Relaxed crystal structures

ZnB2Se4 (I-42m), relaxed in r2SCAN+rVV10:
{"group": "I-42m", "cell": {"a": 4.855, "c": 10.934}, "sites": [["Zn", "2a", 0, 0, 0], ["B", "4d", 0, 0.5, 0.25], ["Se", "8i", 0.2701, 0.2701, 0.1382]]}

ZnB2Se4 (Pc), relaxed in r2SCAN+rVV10:
{"group": "Pn", "cell": {"a": 7.34, "b": 6.009, "c": 5.857, "beta": 90.14}, "sites": [["B", "2a", 0, 0.8153, 0], ["Zn", "2a", 0.4973, 0.836, 0.0012], ["B", "2a", 0.2476, 0.3151, -0.002], ["Se", "2a", 0.9908, 0.7862, 0.3575], ["Se", "2a", 0.5084, 0.8502, 0.4145], ["Se", "2a", 0.2745, 0.3333, 0.3552], ["Se", "2a", 0.7213, 0.3592, 0.3727]]}

ZnB2Se4 (Pban), relaxed in r2SCAN+rVV10:
{"group": "Pban", "origin": 1, "cell": {"a": 5.331, "b": 11.266, "c": 5.306}, "sites": [["Zn", "2a", 0, 0, 0], ["B", "4i", 0, 0.2623, 0], ["Se", "8m", 0.2353, 0.1549, 0.2217]]}
